Relaxed point defects in CdSbP (C2)

Each is one defect in a periodic cell, named by the atoms that it adds and removes. Nearby atoms may have rearranged, and its site needn't be the most stable one. Unless it was free, the lattice is the bulk crystal's, which may come from another functional.

One Sb vacancy (Cd16P16Sb15, charge +1), relaxed in r2SCAN+rVV10:
47
Lattice="0 11.4946 0 -0.227 0 -11.54 -9.3845 5.7473 5.8299" pbc="T T T"
Cd -0.242 11.498 -11.492
Sb -1.011 7.558 -10.174
Cd -3.955 9.675 -8.82
Cd -1.327 3.497 -8.668
Sb -6.567 7.651 -7.021
Sb -4.244 13.491 -6.999
P -2.985 4.19 -6.762
P -5.416 9.899 -6.733
P -7.772 15.636 -6.572
P -1.012 9.454 -6.487
Cd -2.455 11.564 -5.903
Cd -4.767 5.824 -5.773
Cd -7.234 11.514 -5.692
Sb -2.675 7.942 -5.001
P -4.266 9.915 -4.855
P -1.981 4.123 -4.81
P -9.06 9.859 -4.781
P -6.718 4.153 -4.637
Sb -0.733 1.898 -4.533
Sb -7.841 7.64 -4.49
Sb -5.479 13.422 -4.45
Cd -5.902 9.149 -2.944
Cd -3.615 3.47 -2.844
Cd -1.217 9.252 -2.78
Cd -8.556 14.661 -2.695
Sb -1.747 1.881 -1.262
Sb -4.078 7.635 -1.319
Sb -8.87 7.663 -1.248
Sb -6.504 13.385 -1.187
P -0.512 4.093 -0.996
P -7.602 9.869 -0.995
P -5.297 4.109 -0.945
P -2.913 9.865 -0.936
Cd -2.4 5.674 -0.099
Cd -7.186 5.7 -0.023
Cd -4.758 11.49 0.045
Cd -9.317 11.312 0.508
P -4.249 4.109 0.988
P -6.565 9.798 0.955
P -1.857 9.842 1
P -9.046 15.605 1.026
Sb -5.343 7.566 1.222
Sb -3.003 1.906 1.288
Sb -7.721 13.46 1.363
Cd -8.22 9.16 2.928
Cd -5.892 3.6 2.99
Sb -8.779 13.422 4.692

One Sb vacancy (Cd16P16Sb15, charge -1), relaxed in r2SCAN+rVV10:
47
Lattice="0 11.4946 0 -0.227 0 -11.54 -9.3845 5.7473 5.8299" pbc="T T T"
Sb -0.887 7.598 -10.082
Cd -3.861 9.629 -8.766
Cd -1.345 3.494 -8.612
Sb -6.578 7.601 -7.046
Sb -4.237 13.388 -6.99
P -0.747 9.603 -6.785
P -3.048 4.12 -6.714
P -5.348 9.802 -6.697
P -7.794 15.57 -6.633
Cd -2.349 11.452 -6.05
Cd -7.207 11.435 -5.699
Cd -9.6 5.753 -5.638
Cd -4.862 5.755 -5.59
Cd -0.385 5.939 -5.544
P -4.13 9.754 -4.863
P -2.003 4.024 -4.782
P -9.082 9.853 -4.761
P -6.688 4.042 -4.731
Sb -2.889 7.505 -4.611
Sb -0.72 1.85 -4.536
Sb -7.81 7.657 -4.476
Sb -5.457 13.308 -4.434
Cd -1.238 9.169 -2.871
Cd -5.894 9.271 -2.912
Cd -3.63 3.481 -2.818
Cd -8.377 15.287 -2.759
Sb -1.727 1.892 -1.258
Sb -4.104 7.624 -1.325
Sb -8.817 7.7 -1.248
Sb -6.53 13.393 -1.234
P -0.525 4.119 -0.98
P -2.893 9.842 -0.953
P -7.708 9.991 -1.003
P -5.313 4.115 -0.923
Cd -4.742 11.524 -0.037
Cd -2.38 5.769 0.055
Cd -7.169 5.749 0.154
P -6.626 9.923 0.922
P -9.044 15.601 0.948
P -4.235 4.109 1.001
P -1.831 9.826 0.987
Sb -5.373 7.707 1.238
Sb -2.984 1.905 1.282
Sb -7.762 13.419 1.313
Cd -8.249 9.217 2.889
Cd -5.899 14.95 2.95
Sb -8.808 13.362 4.698

One Sb vacancy (Cd16P16Sb15, charge -3), loosely relaxed in r2SCAN+rVV10:
47
Lattice="0 11.4946 0 -0.227 0 -11.54 -9.3845 5.7473 5.8299" pbc="T T T"
Sb -0.951 7.569 -10.163
Cd -1.315 3.468 -8.642
Cd -3.625 8.93 -8.44
Sb -6.501 7.58 -7.007
Sb -4.215 13.54 -6.982
P -5.497 9.949 -6.81
P -2.907 4.211 -6.744
P -0.743 9.836 -6.568
P -7.895 15.609 -6.624
Cd -0.172 5.845 -5.928
Sb -2.297 7.806 -5.925
Cd -7.208 11.52 -5.574
Cd -2.597 11.544 -5.642
Cd -4.638 5.979 -5.007
P -1.788 4.057 -4.858
P -4.364 9.81 -4.946
P -9.094 9.834 -4.786
P -6.873 4.179 -4.675
Sb -0.664 1.812 -4.523
Sb -7.876 7.607 -4.523
Sb -5.495 13.523 -4.444
Cd -1.43 8.739 -3.149
Cd -3.592 3.893 -2.99
Cd -5.952 9.308 -2.99
Cd -8.529 14.915 -2.711
Sb -4.059 7.673 -1.414
Sb -1.827 1.953 -1.303
Sb -8.839 7.569 -1.266
Sb -6.468 13.374 -1.244
P -0.538 4.135 -1.011
P -7.665 9.837 -1.02
P -2.826 9.867 -0.978
P -5.244 4.088 -0.946
Cd -7.068 5.705 -0.023
Cd -2.425 5.722 -0.033
Cd -4.704 11.443 0.004
Cd -0.131 11.505 -0.044
P -6.589 9.843 0.899
P -4.253 4.103 1.012
P -1.898 9.815 1.031
P -8.887 15.684 1.072
Sb -5.324 7.644 1.157
Sb -3.006 1.891 1.288
Sb -7.731 13.396 1.314
Cd -8.165 9.051 2.957
Cd -5.95 14.973 2.998
Sb -8.822 13.368 4.647

One Sb vacancy (Cd16P16Sb15, charge -5), relaxed in r2SCAN+rVV10:
47
Lattice="0 11.4946 0 -0.227 0 -11.54 -9.3845 5.7473 5.8299" pbc="T T T"
Sb -0.867 7.636 -10.195
Cd -3.502 8.927 -8.446
Cd -0.531 5.139 -7.809
Cd -1.602 7.508 -6.968
Sb -6.648 7.639 -6.965
Sb -4.162 13.347 -6.997
P -2.932 4.063 -6.678
P -5.411 9.832 -6.685
P -0.543 9.856 -6.697
P -7.711 15.516 -6.74
Cd -4.801 5.682 -5.861
Cd -2.443 11.384 -5.825
Cd -7.308 11.352 -5.63
P -6.66 4.04 -4.805
P -4.279 9.717 -4.784
P -2.015 4.094 -4.692
P -9.174 9.795 -4.631
Sb -0.75 1.883 -4.481
Sb -3.015 7.473 -4.516
Sb -5.499 13.276 -4.477
Sb -7.92 7.578 -4.392
Cd -1.219 9.14 -2.961
Cd -3.667 3.433 -2.851
Cd -5.923 9.159 -2.857
Cd -8.332 15.089 -2.824
Sb -4.083 7.529 -1.271
Sb -1.739 1.85 -1.238
Sb -8.882 7.559 -1.232
Sb -6.556 13.301 -1.236
P -2.924 9.809 -1.09
P -7.607 9.751 -0.997
P -5.282 3.998 -0.884
P -0.525 4.074 -0.911
Cd -2.374 5.676 0.135
Cd -7.061 5.779 0.069
Cd -4.699 11.493 0.134
P -1.893 9.833 0.866
P -4.189 3.99 1.034
P -6.584 9.827 0.951
P -8.847 15.597 1.056
Sb -7.934 13.201 1.239
Sb -5.304 7.639 1.334
Sb -2.886 1.809 1.353
Cd -5.963 14.579 2.799
Cd -8.274 9.259 2.898
Sb -8.777 13.333 4.573
Cd -9.362 17.128 5.798

One Sb vacancy (Cd16P16Sb15, charge -2, atomic moments summing to 0.4 μB), relaxed in r2SCAN+rVV10:
47
Lattice="0 11.4946 0 -0.227 0 -11.54 -9.3845 5.7473 5.8299" pbc="T T T"
Sb -0.918 7.579 -10.155
Cd -1.344 3.475 -8.638
Cd -3.623 8.886 -8.463
Sb -6.56 7.636 -7.024
Sb -4.239 13.469 -7
P -2.997 4.175 -6.764
P -5.483 9.955 -6.795
P -0.722 9.779 -6.587
P -7.84 15.606 -6.633
Sb -2.528 7.878 -5.805
Cd -2.479 11.564 -5.789
Cd -0.184 5.836 -5.72
Cd -7.237 11.506 -5.612
Cd -4.726 5.885 -5.268
P -4.255 9.814 -4.985
P -1.901 4.091 -4.859
P -9.102 9.845 -4.764
P -6.804 4.126 -4.688
Sb -0.685 1.887 -4.521
Sb -7.88 7.624 -4.519
Sb -5.473 13.44 -4.44
Cd -1.39 8.896 -3.076
Cd -5.874 9.134 -3.002
Cd -3.613 3.773 -2.932
Cd -8.488 14.908 -2.71
Sb -4.023 7.652 -1.363
Sb -1.791 1.945 -1.291
Sb -8.844 7.649 -1.253
Sb -6.47 13.368 -1.239
P -0.535 4.141 -0.994
P -7.632 9.895 -1.047
P -2.83 9.867 -0.964
P -5.269 4.095 -0.94
Cd -7.112 5.723 -0.045
Cd -2.399 5.712 0.015
Cd -4.701 11.45 0.023
Cd -0.095 11.486 -0.038
P -6.582 9.857 0.89
P -4.247 4.106 1.007
P -1.878 9.819 1.033
P -8.912 15.679 1.071
Sb -5.345 7.641 1.17
Sb -3.001 1.892 1.283
Sb -7.723 13.415 1.313
Cd -8.184 9.161 2.934
Cd -5.92 14.995 2.982
Sb -8.803 13.385 4.647

One Sb vacancy (Cd16P16Sb15, charge -4, atomic moments summing to 0.4 μB), relaxed in r2SCAN+rVV10:
47
Lattice="0 11.4946 0 -0.227 0 -11.54 -9.3845 5.7473 5.8299" pbc="T T T"
Sb -0.876 7.607 -10.174
Cd -3.559 9.059 -8.512
Cd -0.528 5.101 -7.802
Sb -6.644 7.607 -6.975
Sb -4.165 13.369 -7.013
Cd -1.524 7.507 -6.945
P -2.932 4.078 -6.677
P -5.373 9.788 -6.685
P -0.575 9.909 -6.745
P -7.764 15.493 -6.723
Cd -4.836 5.647 -5.847
Cd -2.453 11.43 -5.809
Cd -7.268 11.358 -5.624
P -6.681 4.014 -4.804
P -4.258 9.719 -4.784
P -2.01 4.114 -4.694
P -9.135 9.806 -4.648
Sb -0.743 1.901 -4.485
Sb -3.043 7.47 -4.549
Sb -5.472 13.278 -4.481
Sb -7.896 7.587 -4.394
Cd -1.236 9.096 -2.945
Cd -5.907 9.157 -2.853
Cd -3.656 3.453 -2.849
Cd -8.322 15.042 -2.815
Sb -1.736 1.849 -1.246
Sb -4.089 7.526 -1.248
Sb -8.87 7.583 -1.23
Sb -6.541 13.298 -1.228
P -7.586 9.769 -0.996
P -2.92 9.795 -1.032
P -5.286 4.002 -0.887
P -0.51 4.067 -0.915
Cd -7.083 5.763 0.042
Cd -2.375 5.654 0.116
Cd -4.693 11.5 0.158
P -1.868 9.829 0.907
P -4.207 3.989 1.036
P -6.578 9.829 0.955
P -8.903 15.589 1.021
Sb -7.962 13.205 1.224
Sb -5.311 7.623 1.335
Sb -2.88 1.825 1.352
Cd -5.995 14.583 2.799
Cd -8.264 9.265 2.896
Sb -8.782 13.286 4.58
Cd -9.363 17.154 5.811

One P vacancy (Cd16P15Sb16, charge +1), relaxed in r2SCAN+rVV10:
47
Lattice="0 11.4946 0 -0.227 0 -11.54 -9.3845 5.7473 5.8299" pbc="T T T"
Sb -0.769 7.6 -10.195
Cd -3.663 9.223 -8.64
Cd -1.519 2.929 -8.443
Sb -1.851 7.632 -6.997
Sb -6.661 7.66 -6.977
Sb -4.247 13.455 -6.957
P -5.337 9.812 -6.751
P -3.047 4.205 -6.698
P -0.673 9.862 -6.711
P -7.77 15.633 -6.666
Cd -6.987 11.702 -6.397
Cd -9.584 5.771 -5.662
Cd -2.502 11.509 -5.742
Cd -4.942 5.792 -5.636
P -1.953 4.112 -4.793
Sb -8.377 8.351 -4.789
P -4.34 9.873 -4.796
P -6.718 4.109 -4.732
Sb -0.715 1.887 -4.524
Sb -3.124 7.651 -4.462
Sb -5.533 13.354 -4.421
Cd -3.622 3.459 -2.866
Cd -1.299 9.338 -2.898
Cd -6.089 9.354 -2.941
Cd -8.355 15.066 -2.78
Sb -1.711 1.927 -1.306
Sb -8.764 7.588 -1.197
Sb -4.086 7.574 -1.233
Sb -6.5 13.426 -1.206
P -5.276 4.142 -0.932
P -2.908 9.809 -0.93
P -7.654 9.853 -0.927
P -0.275 3.956 -0.744
Cd -4.784 11.437 -0.041
Cd -9.496 11.47 0.084
Cd -2.231 5.636 0.173
Cd -7.088 5.682 0.243
P -4.2 4.087 0.986
P -6.578 9.834 0.991
P -1.795 9.811 0.979
P -8.986 15.586 1.042
Sb -3.046 13.331 1.179
Sb -5.333 7.624 1.322
Sb -7.748 13.374 1.338
Cd -8.271 9.294 2.893
Cd -5.871 15.01 2.927
Sb -8.825 13.448 4.577

One P vacancy (Cd16P15Sb16, charge -1), relaxed in r2SCAN+rVV10:
47
Lattice="0 11.4946 0 -0.227 0 -11.54 -9.3845 5.7473 5.8299" pbc="T T T"
Sb -0.857 7.603 -10.221
Cd -1.186 3.253 -8.712
Cd -3.72 9.203 -8.586
Sb -4.212 13.406 -7.063
Sb -1.857 7.654 -6.98
Sb -6.817 7.715 -6.889
P -2.993 4.14 -6.818
P -5.418 9.812 -6.687
P -0.642 9.869 -6.709
P -7.764 15.644 -6.687
Cd -7.282 11.489 -6.164
Cd -0.122 5.683 -5.79
Cd -4.964 5.801 -5.813
Cd -2.514 11.488 -5.714
Cd -9.568 5.752 -5.573
P -2.007 4.104 -4.851
P -6.68 4.084 -4.771
P -4.365 9.856 -4.754
Sb -0.766 1.882 -4.473
Sb -3.154 7.621 -4.464
Sb -5.52 13.322 -4.529
Sb -8.146 7.858 -4.285
Cd -3.592 3.356 -2.856
Cd -6.033 9.129 -2.862
Cd -1.316 9.281 -2.899
Cd -8.362 14.99 -2.848
Sb -1.532 2.082 -1.229
Sb -6.499 13.408 -1.215
Sb -8.788 7.534 -1.107
Sb -4.138 7.664 -1.147
P -5.266 4.125 -0.944
P -0.256 4.298 -0.912
P -7.647 9.802 -0.898
P -2.905 9.873 -0.906
Cd -2.274 5.697 -0.231
Cd -4.743 11.515 0.036
Cd -7.074 5.686 0.162
P -4.187 4.143 0.974
P -6.562 9.841 1.02
P -1.832 9.853 1.02
P -8.968 15.578 1.051
Sb -2.962 1.929 1.215
Sb -7.758 13.348 1.319
Sb -5.369 7.616 1.426
Cd -8.387 9.554 2.794
Cd -5.871 14.975 2.902
Sb -8.844 13.48 4.58

One P vacancy (Cd16P15Sb16, charge -3), relaxed in r2SCAN+rVV10:
47
Lattice="0 11.4946 0 -0.227 0 -11.54 -9.3845 5.7473 5.8299" pbc="T T T"
Sb -0.76 7.545 -10.26
Cd -1.177 3.026 -8.683
Cd -3.655 9.294 -8.56
Sb -4.162 13.41 -7.078
Sb -1.816 7.673 -6.959
Sb -6.667 7.867 -6.88
P -2.924 4.159 -6.837
P -0.55 9.874 -6.722
P -5.33 10.044 -6.74
P -7.755 15.651 -6.712
Cd -4.864 5.84 -5.786
Cd -2.396 11.512 -5.733
Cd -9.576 5.777 -5.57
Cd -8.764 10.254 -4.98
P -1.938 4.12 -4.873
P -6.627 4.144 -4.815
P -4.3 9.989 -4.81
Sb -5.513 13.357 -4.605
Sb -0.656 1.913 -4.495
Sb -3.143 7.729 -4.435
Sb -7.858 7.557 -4.245
Cd -6.547 10.608 -3.409
Cd -3.645 3.284 -2.989
Cd -8.313 14.975 -2.889
Cd -1.091 8.925 -2.721
Sb -1.699 1.893 -1.339
Sb -4.267 7.743 -1.258
P -0.744 4.236 -1.23
Sb -6.444 13.425 -1.236
Sb -8.643 7.628 -1.121
P -5.208 4.144 -0.96
P -7.534 9.893 -0.9
P -2.869 9.851 -0.948
Cd -2.46 5.86 -0.2
Cd -9.45 11.435 -0.026
Cd -4.715 11.455 0.031
Cd -7.019 5.681 0.224
P -4.178 4.125 0.979
P -1.8 9.801 0.97
P -6.537 9.867 1.072
P -8.914 15.576 1.06
Sb -2.977 1.896 1.191
Sb -7.692 13.346 1.302
Sb -5.3 7.648 1.398
Cd -8.27 9.448 2.945
Cd -5.855 14.981 2.916
Sb -8.498 13.285 4.655

One P vacancy (Cd16P15Sb16, charge -2, atomic moments summing to 0.4 μB), relaxed in r2SCAN+rVV10:
47
Lattice="0 11.4946 0 -0.227 0 -11.54 -9.3845 5.7473 5.8299" pbc="T T T"
Sb -0.783 7.545 -10.272
Cd -3.628 9.34 -8.608
Cd -1.376 3.118 -8.493
Sb -1.84 7.668 -6.993
Sb -6.597 7.827 -7
Sb -4.238 13.397 -7.006
P -5.317 10.03 -6.787
P -3.037 4.163 -6.73
P -0.58 9.872 -6.739
P -7.762 15.598 -6.688
Cd -2.405 11.528 -5.755
Cd -4.914 5.844 -5.687
Cd -9.52 5.83 -5.627
P -4.293 9.956 -4.859
Cd -8.753 10.181 -4.918
P -6.645 4.082 -4.782
P -1.953 4.122 -4.821
Sb -0.655 1.922 -4.534
Sb -3.116 7.717 -4.453
Sb -5.563 13.272 -4.521
Sb -7.614 7.525 -4.326
Cd -6.384 10.175 -3.283
Cd -3.662 3.267 -2.969
Cd -8.338 14.964 -2.875
Cd -1.086 8.993 -2.751
Sb -1.662 1.934 -1.315
Sb -4.227 7.794 -1.31
P -0.693 4.261 -1.211
Sb -8.68 7.656 -1.206
Sb -6.438 13.437 -1.223
P -5.215 4.158 -0.96
P -2.82 9.896 -0.952
P -7.6 9.93 -0.921
Cd -2.463 5.873 -0.212
Cd -9.494 11.479 0.012
Cd -4.693 11.485 0.018
Cd -7.033 5.707 0.218
P -4.181 4.157 0.978
P -1.75 9.837 0.965
P -6.546 9.896 1.015
P -8.926 15.595 1.036
Sb -2.956 1.941 1.198
Sb -5.295 7.685 1.319
Sb -7.699 13.368 1.307
Cd -8.266 9.455 2.914
Cd -5.854 14.995 2.92
Sb -8.55 13.267 4.625

One interstitial Cd atom (Cd17P16Sb16, charge +2), relaxed in r2SCAN+rVV10:
49
Lattice="0 11.4946 0 -0.227 0 -11.54 -9.3845 5.7473 5.8299" pbc="T T T"
Sb -0.788 7.648 -10.286
Cd -1.327 3.595 -8.675
Cd -3.708 9.205 -8.652
Cd -2.06 11.753 -7.128
Sb -4.27 13.429 -7.07
Sb -1.859 7.631 -7.049
Sb -6.535 7.693 -6.966
P -0.509 9.775 -6.821
P -2.969 4.095 -6.731
P -5.311 9.921 -6.667
P -7.686 15.606 -6.706
Cd -4.773 5.772 -5.777
Cd -9.553 5.729 -5.734
Cd -7.22 11.469 -5.661
P -6.582 4.12 -4.795
P -1.912 4.083 -4.794
P -9.041 9.823 -4.747
P -4.383 9.756 -4.687
Sb -0.593 1.929 -4.466
Sb -3.012 7.614 -4.463
Sb -5.432 13.349 -4.465
Sb -7.831 7.597 -4.446
Cd -2.826 11.723 -4.196
Cd -1.158 9.192 -2.853
Cd -8.239 14.957 -2.9
Cd -3.548 3.624 -2.842
Cd -6.026 9.159 -2.779
Sb -6.425 13.366 -1.252
Sb -1.696 1.901 -1.245
Sb -8.816 7.609 -1.235
Sb -4.076 7.655 -1.233
P -5.236 4.1 -0.959
P -0.503 4.123 -0.958
P -2.865 9.877 -0.954
P -7.683 9.873 -0.907
Cd -7.057 5.729 0.018
Cd -2.326 5.769 0.037
Cd -9.496 11.514 0.098
Cd -4.726 11.475 0.061
P -4.16 4.111 0.961
P -6.582 9.849 1.003
P -1.789 9.868 0.972
P -8.948 15.647 0.985
Sb -2.959 1.886 1.272
Sb -5.349 7.637 1.295
Sb -7.715 13.415 1.276
Cd -5.888 3.656 2.823
Cd -8.144 9.386 3.022
Sb -8.674 13.391 4.55

One interstitial Cd atom (Cd17P16Sb16, charge -2), loosely relaxed in r2SCAN+rVV10:
49
Lattice="0 11.4946 0 -0.227 0 -11.54 -9.3845 5.7473 5.8299" pbc="T T T"
Sb -0.747 7.711 -10.295
Cd -3.443 8.951 -8.657
Cd -1.475 3.436 -8.578
Sb -4.753 11.365 -8.166
Sb -1.701 7.55 -6.925
Sb -6.586 7.789 -6.922
Cd -4.205 13.712 -6.767
P -2.932 4.391 -6.683
P -7.716 15.705 -6.658
P -0.575 9.825 -6.644
P -5.728 10.042 -6.213
Cd -2.528 11.482 -6.119
Cd -4.883 5.834 -5.64
Cd -7.43 11.681 -5.151
P -1.885 4.193 -4.763
P -6.696 4.177 -4.695
P -9.17 9.857 -4.628
P -4.261 9.96 -4.587
Sb -0.823 1.866 -4.518
Sb -7.884 7.662 -4.372
Sb -3.087 7.704 -4.44
Sb -5.436 13.47 -4.308
Cd -3.558 3.63 -2.838
Cd -5.948 9.237 -2.753
Cd -1.168 9.278 -2.833
Cd -8.363 15.156 -2.797
Sb -1.684 1.975 -1.295
Sb -8.89 7.626 -1.206
Sb -4.05 7.648 -1.214
Sb -6.494 13.456 -1.213
P -5.262 4.187 -0.966
P -2.843 9.884 -0.955
P -0.442 4.174 -0.925
P -7.68 9.845 -0.925
Cd -4.734 11.49 -0.114
Cd -2.28 5.782 0.032
Cd -7.1 5.78 0.132
Cd -9.315 11.521 0.448
P -4.144 4.187 0.939
P -1.735 9.918 0.93
P -6.549 9.843 0.956
P -8.887 15.63 1.101
Sb -2.991 1.943 1.212
Sb -5.308 7.642 1.328
Sb -7.535 13.478 1.446
Cd -8.268 9.247 2.872
Cd -5.64 3.578 3.065
Sb -8.612 13.447 4.542
Cd -9.334 5.791 5.773

One interstitial Cd atom (Cd17P16Sb16, charge -4), relaxed in r2SCAN+rVV10:
49
Lattice="0 11.4946 0 -0.227 0 -11.54 -9.3845 5.7473 5.8299" pbc="T T T"
Sb -0.816 7.644 -10.151
Cd -1.303 3.572 -8.733
Cd -3.788 9.395 -8.464
Sb -4.934 12.106 -8.211
Sb -6.776 7.29 -6.955
Sb -1.779 7.642 -6.898
Cd -4.172 2.677 -6.581
P -2.513 4.534 -6.645
P -0.732 9.958 -6.582
P -5.521 9.446 -6.482
P -7.891 15.74 -6.516
Cd -2.82 11.577 -6.09
Cd -6.998 11.566 -6.03
Cd -4.767 5.662 -5.773
P -8.926 9.897 -4.764
P -1.644 4.209 -4.659
P -4.363 9.734 -4.658
P -6.797 4.194 -4.588
Sb -0.789 1.777 -4.451
Sb -7.96 7.574 -4.357
Sb -3.032 7.586 -4.344
Sb -5.547 13.458 -4.257
Cd -3.567 3.593 -2.928
Cd -6.01 9.119 -2.772
Cd -1.212 9.377 -2.767
Cd -8.501 15.27 -2.71
Sb -1.668 2.01 -1.367
Sb -8.932 7.579 -1.232
Sb -4.097 7.598 -1.153
Sb -6.548 13.488 -1.169
P -5.237 4.184 -0.962
P -0.379 4.177 -0.984
P -7.671 9.783 -0.907
P -2.935 9.839 -0.863
Cd -4.781 11.523 -0.048
Cd -2.266 5.718 0.108
Cd -7.087 5.797 0.064
Cd -0.195 11.515 0.091
Cd -9.212 11.647 0.266
P -4.163 4.165 0.961
P -6.556 9.786 0.983
P -1.903 9.822 1.07
P -8.962 15.754 1.137
Sb -2.974 1.924 1.249
Sb -5.312 7.583 1.422
Sb -7.574 13.615 1.525
Cd -8.197 9.153 2.906
Cd -5.72 3.885 3.16
Sb -8.755 13.473 4.657

One interstitial Cd atom (Cd17P16Sb16, charge -1, atomic moments summing to 0.5 μB), loosely relaxed in r2SCAN+rVV10:
49
Lattice="0 11.4946 0 -0.227 0 -11.54 -9.3845 5.7473 5.8299" pbc="T T T"
Sb -0.734 7.701 -10.292
Cd -3.467 8.884 -8.699
Cd -1.468 3.446 -8.583
Sb -4.609 11.384 -8.128
Sb -1.702 7.596 -6.924
Sb -6.564 7.805 -6.916
P -2.944 4.435 -6.72
Cd -4.234 13.763 -6.748
P -7.69 15.658 -6.662
P -0.546 9.843 -6.648
P -5.705 10.066 -6.228
Cd -2.479 11.494 -6.07
Cd -4.884 5.854 -5.622
Cd -7.452 11.658 -5.184
P -1.926 4.211 -4.785
P -6.67 4.148 -4.702
P -9.181 9.836 -4.647
P -4.265 9.986 -4.581
Sb -0.823 1.904 -4.535
Sb -7.862 7.668 -4.374
Sb -3.09 7.73 -4.442
Sb -5.457 13.43 -4.299
Cd -3.573 3.598 -2.837
Cd -1.176 9.283 -2.837
Cd -8.344 15.158 -2.8
Cd -5.94 9.278 -2.741
Sb -1.692 1.939 -1.301
Sb -4.062 7.641 -1.213
Sb -8.877 7.652 -1.211
Sb -6.499 13.424 -1.196
P -5.269 4.154 -0.942
P -0.484 4.153 -0.928
P -7.67 9.87 -0.906
P -2.847 9.87 -0.947
Cd -4.731 11.482 -0.083
Cd -7.112 5.767 0.087
Cd -2.293 5.794 0.059
Cd -9.343 11.527 0.395
P -1.724 9.906 0.93
P -4.142 4.151 0.958
P -6.576 9.834 0.999
P -8.881 15.63 1.104
Sb -2.973 1.914 1.218
Sb -5.331 7.626 1.323
Sb -7.56 13.459 1.444
Cd -8.266 9.243 2.921
Cd -5.709 3.677 2.991
Sb -8.628 13.423 4.529
Cd -9.307 5.786 5.782

One interstitial Sb atom (Cd16P16Sb17, charge +1), relaxed in r2SCAN+rVV10:
49
Lattice="0 11.4946 0 -0.227 0 -11.54 -9.3845 5.7473 5.8299" pbc="T T T"
Sb -0.838 7.656 -10.274
Cd -1.416 3.458 -8.703
Cd -3.771 9.319 -8.673
Sb -1.894 7.671 -7.085
Sb -6.538 7.569 -7.015
Sb -4.213 13.517 -6.946
P -5.457 9.861 -6.793
P -2.971 4.221 -6.682
P -0.68 9.871 -6.74
P -7.818 15.627 -6.678
Cd -7.316 11.493 -5.905
Cd -2.504 11.536 -5.871
Cd -4.837 5.734 -5.511
P -1.494 4.176 -5.021
P -9.205 9.897 -4.905
P -4.39 9.956 -4.867
P -6.755 4.105 -4.757
Sb -0.675 1.842 -4.565
Sb -7.936 7.684 -4.549
Sb -3.088 7.782 -4.543
Sb -5.579 13.348 -4.474
Cd -5.998 9.273 -2.974
Cd -1.323 9.455 -2.888
Cd -3.873 3.398 -2.776
Cd -8.369 15.139 -2.792
Sb -1.993 5.485 -2.674
Sb -1.857 1.742 -1.349
Sb -8.841 7.643 -1.326
Sb -4.214 7.604 -1.313
P -0.469 3.849 -1.189
Sb -6.606 13.408 -1.163
P -7.565 9.831 -1.031
P -2.997 9.824 -0.965
P -5.474 4.144 -0.852
Cd -9.302 11.598 -0.345
Cd -4.793 11.505 -0.042
Cd -0.064 11.475 -0.02
Cd -7.243 5.768 0.135
Cd -2.658 5.884 0.624
P -1.901 9.83 0.949
P -6.572 9.852 0.922
P -4.351 4.03 1.015
P -9.021 15.592 1.028
Sb -3.034 1.86 1.241
Sb -5.4 7.606 1.266
Sb -7.84 13.354 1.396
Cd -8.106 9.057 2.835
Cd -5.935 14.953 2.98
Sb -8.861 13.415 4.51

One interstitial Sb atom (Cd16P16Sb17, charge +3), loosely relaxed in r2SCAN+rVV10:
49
Lattice="0 11.4946 0 -0.227 0 -11.54 -9.3845 5.7473 5.8299" pbc="T T T"
Cd -0.298 11.404 -11.374
Sb -0.789 7.607 -10.265
Cd -1.4 3.347 -8.775
Cd -3.733 9.217 -8.692
Sb -1.847 7.508 -7.154
Sb -6.628 7.55 -7.101
Sb -4.243 13.32 -7.032
P -3.033 4.043 -6.856
P -5.359 9.736 -6.76
P -0.713 9.737 -6.757
P -7.853 15.606 -6.753
Cd -7.206 11.359 -5.959
Cd -4.918 5.648 -5.81
Cd -2.514 11.403 -5.813
P -1.849 3.935 -5.018
P -9.202 9.89 -4.917
P -6.794 4.097 -4.818
P -4.306 9.737 -4.823
Sb -0.666 1.733 -4.664
Sb -3.113 7.479 -4.627
Sb -7.957 7.668 -4.618
Sb -5.489 13.406 -4.483
Cd -6.021 9.236 -2.981
Cd -1.35 9.487 -2.965
Sb -3.643 3.761 -2.936
Cd -8.342 15.113 -2.776
Cd -1.827 6.175 -2.188
Sb -1.903 1.945 -1.457
Sb -8.844 7.499 -1.39
Sb -4.247 7.526 -1.303
P -0.496 4.074 -1.211
Sb -6.602 13.326 -1.23
P -7.632 9.719 -1.053
P -2.999 9.739 -1.042
P -5.48 4.066 -0.866
Cd -9.442 11.37 -0.125
Cd -4.797 11.427 -0.123
Cd -7.275 5.676 0.171
Cd -2.637 5.805 0.797
P -6.563 9.749 0.866
P -1.909 9.746 0.874
P -4.366 3.966 1.004
P -9.035 15.448 1.002
Sb -3.051 13.3 1.135
Sb -5.405 7.512 1.293
Sb -7.824 13.228 1.338
Cd -8.214 9.143 2.754
Cd -5.942 14.839 2.949
Sb -8.728 13.319 4.553

One interstitial Sb atom (Cd16P16Sb17, charge +5), loosely relaxed in r2SCAN+rVV10:
49
Lattice="0 11.4946 0 -0.227 0 -11.54 -9.3845 5.7473 5.8299" pbc="T T T"
Cd -0.228 11.426 -11.351
Sb -0.846 7.596 -10.181
Cd -1.296 3.28 -8.733
Cd -3.798 9.505 -8.671
Cd -4.343 6.046 -8.107
Sb -1.918 7.622 -7.095
Sb -6.58 7.526 -6.978
Sb -4.348 13.287 -6.954
P -3.148 4.017 -6.71
P -5.428 9.771 -6.704
P -0.728 9.881 -6.733
P -7.732 15.643 -6.634
Cd -7.287 11.408 -5.819
Cd -2.526 11.49 -5.711
P -1.798 4.177 -4.984
P -4.355 9.795 -4.785
P -8.981 9.757 -4.713
P -6.756 15.471 -4.7
Sb -4.32 5.161 -4.539
Sb -2.915 7.773 -4.456
Sb -0.828 1.912 -4.416
Sb -5.541 13.225 -4.368
Sb -7.793 7.496 -4.349
Cd -5.951 9.176 -2.811
Cd -1.187 9.571 -2.713
Cd -8.391 14.968 -2.715
Cd -3.752 3.041 -2.535
Sb -4.052 7.59 -1.248
Sb -8.904 7.664 -1.161
Sb -1.683 1.854 -1.133
Sb -6.535 13.458 -1.067
P -0.465 4.052 -0.906
P -7.601 9.837 -0.927
P -2.957 9.839 -0.886
P -5.359 4.202 -0.762
Cd -9.382 11.558 -0.325
Cd -2.306 5.679 0.029
Cd -4.792 11.49 0.019
Cd -7.261 5.746 0.257
P -1.847 9.795 1.005
P -6.623 9.902 1.03
P -9.075 15.563 1.046
P -4.22 4.126 1.122
Sb -5.418 7.672 1.225
Sb -7.916 13.313 1.427
Sb -3.055 13.351 1.366
Cd -5.967 14.797 2.944
Cd -8.229 9.201 2.971
Sb -8.752 13.429 4.614
